Relaxed structures from a DFT study of SiI4 adsorbed on bare anatase TiO2(101)

They can include metastable forms and reference structures, such as a clean host or a free molecule. Learned potentials proposed many of the starting structures, and made any amorphous part.

A slab (I4O96SiTi48), relaxed in r2SCAN+rVV10 with the first 36 atoms held:
149
Lattice="11.3252 0 0 0 10.2475 0 0 0 34" pbc="T T F"
O 3.773 1.525 5
O 7.548 1.525 5
O 11.323 1.525 5
O 1.885 6.649 5
O 5.661 6.649 5
O 9.436 6.649 5
O 1.886 3.627 5.66
O 5.661 3.627 5.66
O 9.436 3.627 5.66
O 3.773 8.751 5.66
O 7.548 8.751 5.66
O 11.323 8.751 5.66
Ti 3.774 3.12 5.878
Ti 7.549 3.12 5.878
Ti 11.324 3.12 5.878
Ti 1.886 8.243 5.878
Ti 5.661 8.243 5.878
Ti 9.436 8.243 5.878
Ti 3.773 0.345 6.408
Ti 7.548 0.345 6.408
Ti 11.323 0.345 6.408
O 3.773 5.083 6.402
O 7.548 5.083 6.402
O 11.323 5.083 6.402
Ti 1.885 5.469 6.408
Ti 5.66 5.469 6.408
Ti 9.435 5.469 6.408
O 1.886 10.207 6.402
O 5.661 10.207 6.402
O 9.436 10.207 6.402
O 3.773 2.171 7.378
O 7.549 2.171 7.378
O 11.324 2.171 7.378
O 1.886 7.295 7.378
O 5.661 7.295 7.378
O 9.436 7.295 7.378
O 3.773 10.166 8.45
O 7.549 10.165 8.449
O 11.323 10.166 8.449
O 1.886 5.037 8.454
O 5.66 5.037 8.454
O 9.436 5.038 8.453
Ti 3.773 1.671 9.319
Ti 7.548 1.671 9.32
Ti 11.324 1.671 9.32
Ti 1.885 6.788 9.322
Ti 5.661 6.788 9.322
Ti 9.436 6.791 9.322
O 1.886 2.071 9.371
O 5.661 2.071 9.37
O 9.436 2.071 9.37
O 3.773 7.19 9.371
O 7.548 7.191 9.371
O 11.324 7.191 9.37
O 1.886 8.688 9.936
O 5.661 8.688 9.937
O 9.436 8.688 9.938
O 3.773 3.564 9.951
O 7.548 3.564 9.95
O 11.324 3.564 9.95
Ti 1.886 3.95 10
Ti 5.661 3.95 10
Ti 9.436 3.951 9.995
Ti -0.001 9.073 9.986
Ti 3.773 9.07 9.986
Ti 7.548 9.073 9.986
O 0 0.61 10.842
O 3.773 0.61 10.843
O 7.547 0.61 10.842
O 1.885 5.729 10.847
O 5.662 5.729 10.847
O 9.436 5.732 10.846
O 3.773 8.652 11.949
O 1.888 3.522 11.975
O 5.659 3.522 11.974
O 9.436 3.527 11.966
O 0 8.653 11.952
O 7.547 8.653 11.952
Ti -0.001 0.193 12.806
Ti 3.773 0.195 12.799
Ti 7.548 0.193 12.806
Ti 1.885 5.302 12.82
Ti 5.662 5.302 12.82
Ti 9.436 5.309 12.818
O 1.887 0.579 12.863
O 5.66 0.579 12.863
O 9.436 0.581 12.855
O 3.773 5.691 12.858
O 7.548 5.693 12.862
O 11.324 5.693 12.862
O 7.548 2.067 13.448
O 11.324 2.067 13.448
O 1.886 7.191 13.426
O 5.661 7.191 13.426
O 9.436 7.192 13.428
O 3.773 2.062 13.463
Ti 1.886 2.467 13.512
Ti 5.661 2.468 13.511
Ti 9.436 2.469 13.492
Ti -0.001 7.592 13.473
Ti 3.773 7.585 13.469
Ti 7.547 7.592 13.473
O 3.773 9.341 14.332
O 7.553 9.347 14.339
O 11.318 9.347 14.339
O 1.889 4.227 14.365
O 5.658 4.227 14.364
O 9.436 4.226 14.359
O 9.436 1.979 15.439
O 0.002 7.099 15.421
O 3.773 7.09 15.418
O 7.545 7.099 15.421
O 1.87 1.981 15.463
O 5.677 1.98 15.463
Ti 3.773 8.958 16.341
Ti 1.889 3.807 16.415
Ti 5.658 3.807 16.415
Ti 9.436 3.809 16.404
O 0 4.199 16.405
O 3.773 4.207 16.411
O 7.547 4.199 16.405
Ti 7.55 8.936 16.372
Ti 11.322 8.936 16.372
O 1.879 9.338 16.355
O 5.667 9.338 16.355
O 9.436 9.329 16.362
Ti 9.436 1.029 16.937
Ti 0 6.16 16.925
Ti 3.773 6.175 16.937
Ti 7.547 6.159 16.925
Ti 1.884 1.026 16.974
Ti 5.663 1.026 16.974
O 3.773 0.536 17.119
O 7.558 0.517 17.179
O 11.314 0.517 17.179
O 1.886 5.664 17.16
O 5.661 5.664 17.16
O 9.436 5.655 17.153
O 1.889 2.643 17.831
O 5.658 2.642 17.831
O 9.436 2.631 17.813
O 3.774 7.805 17.771
O 7.557 7.766 17.791
O 11.315 7.766 17.791
I 1.757 9.806 20.05
I 5.792 9.807 20.052
I 3.775 6.359 20.761
Si 3.774 8.796 21
I 3.773 9.272 23.392

A slab (I4O96SiTi48), relaxed in r2SCAN+rVV10 with the first 36 atoms held:
149
Lattice="11.3252 0 0 0 10.2475 0 0 0 34" pbc="T T F"
O 3.773 1.525 5
O 7.548 1.525 5
O 11.323 1.525 5
O 1.885 6.649 5
O 5.661 6.649 5
O 9.436 6.649 5
O 1.886 3.627 5.66
O 5.661 3.627 5.66
O 9.436 3.627 5.66
O 3.773 8.751 5.66
O 7.548 8.751 5.66
O 11.323 8.751 5.66
Ti 3.774 3.12 5.878
Ti 7.549 3.12 5.878
Ti 11.324 3.12 5.878
Ti 1.886 8.243 5.878
Ti 5.661 8.243 5.878
Ti 9.436 8.243 5.878
Ti 3.773 0.345 6.408
Ti 7.548 0.345 6.408
Ti 11.323 0.345 6.408
O 3.773 5.083 6.402
O 7.548 5.083 6.402
O 11.323 5.083 6.402
Ti 1.885 5.469 6.408
Ti 5.66 5.469 6.408
Ti 9.435 5.469 6.408
O 1.886 10.207 6.402
O 5.661 10.207 6.402
O 9.436 10.207 6.402
O 3.773 2.171 7.378
O 7.549 2.171 7.378
O 11.324 2.171 7.378
O 1.886 7.295 7.378
O 5.661 7.295 7.378
O 9.436 7.295 7.378
O 3.773 10.17 8.45
O 7.548 10.168 8.445
O 1.887 5.031 8.47
O 5.657 5.038 8.453
O 9.439 5.038 8.453
O 11.323 10.168 8.452
Ti -0.001 1.668 9.316
Ti 3.774 1.675 9.318
Ti 7.549 1.677 9.317
Ti 1.884 6.778 9.312
Ti 5.66 6.793 9.321
Ti 9.436 6.793 9.319
O 1.886 2.076 9.371
O 5.66 2.077 9.368
O 9.438 2.075 9.369
O 0.001 7.187 9.375
O 3.769 7.188 9.375
O 7.548 7.192 9.368
O 1.885 8.688 9.926
O 5.658 8.69 9.931
O 9.438 8.69 9.93
O 0.002 3.564 9.961
O 3.772 3.564 9.965
O 7.549 3.566 9.955
Ti 1.885 3.935 10.033
Ti 5.661 3.954 10
Ti 9.439 3.951 9.999
Ti 0.002 9.069 9.999
Ti 3.768 9.072 9.986
Ti 7.548 9.074 9.982
O 0.014 0.619 10.844
O 3.761 0.622 10.843
O 7.546 0.616 10.833
O 5.661 5.736 10.842
O 9.434 5.737 10.844
O 1.879 5.725 10.859
O 3.763 8.673 11.94
O 7.552 8.668 11.941
O 1.886 3.515 12.037
O 5.651 3.537 11.973
O 9.454 3.534 11.966
O 0.004 8.665 11.951
Ti 3.778 0.216 12.796
Ti 7.55 0.212 12.795
Ti 11.323 0.206 12.797
O 5.657 0.606 12.847
O 9.441 0.602 12.843
Ti 1.88 5.303 12.785
Ti 5.658 5.321 12.816
Ti 9.432 5.324 12.809
O 1.888 0.606 12.899
O 0.002 5.697 12.872
O 3.763 5.701 12.854
O 7.545 5.699 12.866
O 7.55 2.088 13.421
O 1.883 7.205 13.418
O 5.66 7.211 13.387
O 9.433 7.205 13.411
O 0.004 2.07 13.513
O 3.773 2.068 13.515
Ti 5.663 2.487 13.508
Ti 9.436 2.481 13.499
Ti 0.002 7.592 13.492
Ti 3.764 7.594 13.454
Ti 7.544 7.61 13.465
Ti 1.886 2.438 13.635
O 9.434 4.246 14.349
O 3.78 9.359 14.318
O 7.543 9.369 14.32
O 11.318 9.368 14.319
O 1.89 4.266 14.411
O 5.626 4.255 14.363
O 5.737 2.02 15.441
O 9.391 2.01 15.438
O 3.812 7.128 15.383
O 7.53 7.13 15.41
O 11.313 7.141 15.423
O 1.892 2.073 15.641
Ti 1.864 3.874 16.291
Ti 3.827 8.985 16.314
Ti 11.272 8.985 16.329
O 5.683 9.348 16.337
O 1.881 9.431 16.336
O 9.418 9.374 16.308
Ti 5.656 3.832 16.415
Ti 9.428 3.86 16.379
O 7.539 4.234 16.384
O 11.312 4.265 16.392
Ti 7.56 8.953 16.374
O 3.752 4.184 16.482
Ti 5.689 1.063 16.939
Ti 3.774 6.205 16.903
Ti 7.536 6.186 16.915
O 3.827 0.592 17.031
Ti 9.414 1.082 16.953
O 1.9 5.745 17.018
Ti 11.313 6.215 16.981
O 11.278 0.566 17.142
O 5.656 5.681 17.143
O 9.415 5.707 17.117
O 7.557 0.527 17.199
Ti 1.876 0.857 17.203
O 3.796 7.815 17.734
O 5.682 2.657 17.819
O 9.433 2.697 17.797
O 7.561 7.793 17.785
O 11.268 7.876 17.759
O 1.623 2.807 18.089
Si 1.343 3.222 19.641
I 2.175 9.993 19.648
I 0.432 5.548 19.872
I 3.483 3.372 20.796
I 10.898 2.046 20.859

A slab (I4O96SiTi48), relaxed in r2SCAN+rVV10 with the first 36 atoms held:
149
Lattice="11.3252 0 0 0 10.2475 0 0 0 34" pbc="T T F"
O 3.773 1.525 5
O 7.548 1.525 5
O 11.323 1.525 5
O 1.885 6.649 5
O 5.661 6.649 5
O 9.436 6.649 5
O 1.886 3.627 5.66
O 5.661 3.627 5.66
O 9.436 3.627 5.66
O 3.773 8.751 5.66
O 7.548 8.751 5.66
O 11.323 8.751 5.66
Ti 3.774 3.12 5.878
Ti 7.549 3.12 5.878
Ti 11.324 3.12 5.878
Ti 1.886 8.243 5.878
Ti 5.661 8.243 5.878
Ti 9.436 8.243 5.878
Ti 3.773 0.345 6.408
Ti 7.548 0.345 6.408
Ti 11.323 0.345 6.408
O 3.773 5.083 6.402
O 7.548 5.083 6.402
O 11.323 5.083 6.402
Ti 1.885 5.469 6.408
Ti 5.66 5.469 6.408
Ti 9.435 5.469 6.408
O 1.886 10.207 6.402
O 5.661 10.207 6.402
O 9.436 10.207 6.402
O 3.773 2.171 7.378
O 7.549 2.171 7.378
O 11.324 2.171 7.378
O 1.886 7.295 7.378
O 5.661 7.295 7.378
O 9.436 7.295 7.378
O 1.886 5.039 8.452
O 5.66 5.043 8.451
O 9.436 5.041 8.455
O 3.775 10.165 8.451
O 7.548 10.161 8.465
O 11.322 10.164 8.452
Ti 7.548 1.638 9.312
Ti 3.777 1.673 9.319
Ti 11.321 1.685 9.304
Ti 1.891 6.791 9.319
Ti 5.663 6.794 9.319
Ti 9.429 6.789 9.319
O 1.884 2.069 9.37
O 5.663 2.068 9.373
O 9.436 2.067 9.373
O 3.773 7.193 9.371
O 7.549 7.192 9.377
O 11.323 7.194 9.368
O 3.773 3.565 9.941
O 7.55 3.568 9.94
O 11.322 3.563 9.94
O 1.885 8.688 9.944
O 5.66 8.688 9.95
O 9.437 8.686 9.949
Ti 1.888 3.948 9.997
Ti 5.671 3.948 9.992
Ti 9.424 3.947 10.001
Ti 3.775 9.075 9.991
Ti 11.322 9.06 9.98
Ti 7.548 9.057 10.058
O 3.77 0.614 10.842
O 11.324 0.613 10.841
O 1.881 5.734 10.844
O 5.668 5.74 10.843
O 9.433 5.738 10.849
O 7.552 0.614 10.853
O 1.882 3.532 11.968
O 5.66 3.544 11.953
O 9.44 3.537 11.966
O 3.773 8.661 11.959
O 7.552 8.655 11.995
O 11.319 8.657 11.966
Ti 11.319 0.247 12.743
Ti 3.778 0.207 12.804
Ti 7.547 0.15 12.803
Ti 1.898 5.318 12.808
Ti 5.665 5.333 12.805
Ti 9.419 5.323 12.809
O 1.882 0.589 12.864
O 5.662 0.583 12.859
O 9.438 0.584 12.868
O 3.772 5.717 12.851
O 7.549 5.71 12.888
O 11.323 5.718 12.866
O 3.774 2.079 13.433
O 7.549 2.088 13.415
O 1.883 7.202 13.44
O 11.322 2.077 13.451
Ti 1.893 2.479 13.509
Ti 5.676 2.476 13.474
Ti 9.413 2.475 13.503
O 5.658 7.199 13.464
O 9.441 7.195 13.477
Ti 3.776 7.608 13.486
Ti 11.323 7.575 13.465
Ti 7.548 7.563 13.669
O 1.892 4.244 14.35
O 5.653 4.243 14.337
O 9.437 4.241 14.349
O 3.774 9.37 14.342
O 11.321 9.387 14.339
O 7.55 9.383 14.372
O 5.683 2.015 15.411
O 3.741 7.137 15.429
O 1.908 2.009 15.466
O 9.39 2.015 15.454
O 7.551 7.144 15.522
O 0.02 7.169 15.485
Ti 11.312 9.106 16.193
O 0.006 4.293 16.328
Ti 1.922 3.83 16.394
Ti 5.672 3.867 16.36
Ti 9.387 3.862 16.375
O 3.762 4.231 16.372
O 7.553 4.271 16.389
Ti 7.537 8.918 16.379
Ti 3.785 8.974 16.369
O 1.882 9.377 16.366
O 5.656 9.362 16.377
O 9.444 9.362 16.386
Ti 5.678 1.083 16.92
Ti 0.002 6.099 16.901
Ti 3.768 6.202 16.939
Ti 1.913 1.065 16.996
Ti 9.391 1.085 16.986
O 3.788 0.572 17.139
O 11.319 0.579 17.089
O 5.622 5.704 17.105
O 7.538 0.582 17.157
O 1.88 5.683 17.193
O 9.482 5.721 17.156
Ti 7.529 6.145 17.329
O 1.872 2.695 17.825
O 5.647 2.692 17.772
O 9.462 2.71 17.802
O 3.768 7.808 17.794
O 0.027 7.905 17.902
O 7.53 7.881 17.865
Si 0.052 8.337 19.464
I 7.497 5.213 19.835
I 9.393 9.639 20.045
I 1.954 9.819 19.955
I 0.228 6.244 20.679
